Relaxed structures: R-3 MgPSe3(0001) on Fd-3m Si(111)

1 cell of MgPSe3(0001) on 3 of Si(111), with [1-210] along [1-21]; the film is strained by +4.1% and +4.1% in the plane and −2.2% along its normal. The learned potential PET-MAD placed the film on the substrate, for up to three pairs of terminations. DFT then relaxed up to 6 Å on each side of the interface, with the rest of the substrate held and the rest of the film rigid, and the same atoms of each slab alone.

The interface (3 H, 6 Mg, 6 P, 18 Se and 48 Si atoms), relaxed in r2SCAN+rVV10:
81
Lattice="0 6.6516 0 -5.7604 -3.3258 0 0 0 56" pbc="T T F"
H -3.829 0.006 6.65
H -5.749 3.332 6.65
H -1.909 3.332 6.65
Si -3.832 0.004 8.144
Si -5.752 3.33 8.144
Si -1.911 3.33 8.144
Si -5.753 1.111 8.9
Si -1.913 1.111 8.9
Si -3.833 4.437 8.9
Si -5.751 1.112 11.249
Si -1.911 1.112 11.249
Si -3.831 4.438 11.249
Si -5.751 -1.106 12.028
Si -3.831 2.22 12.028
Si -1.911 5.546 12.028
Si -1.92 -1.109 14.375
Si -3.84 2.217 14.375
Si 0 2.217 14.375
Si -3.84 0 15.159
Si 0 0 15.159
Si -1.92 3.326 15.159
Si -3.84 0 17.511
Si 0 0 17.511
Si -1.92 3.326 17.511
Si -3.84 -2.217 18.295
Si -1.92 1.109 18.295
Si 0 4.434 18.295
Si -3.84 -2.217 20.646
Si -1.92 1.109 20.646
Si 0 4.434 20.646
Si -1.92 -1.109 21.43
Si -3.84 2.217 21.43
Si 0 2.217 21.43
Si -1.92 -1.109 23.782
Si -3.84 2.217 23.782
Si 0 2.217 23.782
Si -3.84 0 24.566
Si 0 0 24.566
Si -1.92 3.326 24.566
Si -5.744 -3.313 26.92
Si -3.844 -0.023 26.92
Si -1.945 3.338 26.92
Si -1.924 1.109 27.643
Si -0.004 4.435 27.641
Si -3.844 -2.217 27.779
Si -1.925 1.11 29.976
Si -0.006 4.434 29.973
Si -3.844 -2.218 30.199
Si -1.868 -1.076 30.733
Si -3.846 2.152 30.732
Si -0.061 2.251 30.731
Se -1.711 -0.986 33.076
Se -3.85 1.973 33.077
Se -0.2 2.337 33.075
P -3.833 4.423 33.098
Mg -1.922 1.111 34.746
Mg -0.007 4.432 34.769
P -3.843 4.431 35.403
Se -5.667 -3.259 36.194
Se -3.83 -0.121 36.191
Se -2.033 3.373 36.197
Se -3.895 2.156 39.445
Se -0.029 2.289 39.443
Se -1.845 5.522 39.447
P -0.001 4.43 40.012
Mg -3.845 -2.221 41.091
Mg -1.922 1.103 41.139
P -0.003 4.431 42.219
Se -3.921 0.014 42.788
Se -5.74 3.246 42.786
Se -1.87 3.383 42.786
Se -1.946 -1.027 46.011
Se -3.771 2.198 46.016
Se -0.066 2.17 46.012
P -1.926 1.113 46.583
Mg -3.847 -2.211 47.694
Mg -0.007 4.44 47.665
P -1.923 1.111 48.787
Se -1.914 3.252 49.349
Se -0.074 0.033 49.353
Se -3.785 0.053 49.351

The strained slab of R-3 MgPSe3(0001) alone (6 Mg, 6 P and 18 Se atoms), relaxed in r2SCAN+rVV10:
30
Lattice="0 6.6516 0 -5.7604 -3.3258 0 0 0 30.24" pbc="T T F"
Se -5.702 -1.143 6.886
Se -3.854 2.293 6.886
Se -1.994 5.5 6.887
P -3.851 -2.218 7.453
Mg -1.929 1.111 8.551
Mg -0.008 4.435 8.568
P -3.848 -2.216 9.66
Se -5.71 -3.273 10.228
Se -3.832 -0.074 10.225
Se -2.002 3.355 10.228
Se -3.896 2.155 13.447
Se -0.03 2.288 13.445
Se -1.846 5.521 13.448
P -0.002 4.429 14.014
Mg -1.923 1.102 15.141
Mg -3.847 4.43 15.093
P -0.004 4.43 16.221
Se -3.923 0.013 16.789
Se -5.742 3.245 16.788
Se -1.871 3.382 16.788
Se -1.947 -1.028 20.013
Se -3.773 2.197 20.017
Se -0.067 2.168 20.013
P -1.927 1.112 20.584
Mg -3.849 -2.212 21.696
Mg -0.008 4.438 21.667
P -1.925 1.11 22.789
Se -0.076 0.032 23.355
Se -3.786 0.052 23.353
Se -1.916 3.251 23.351
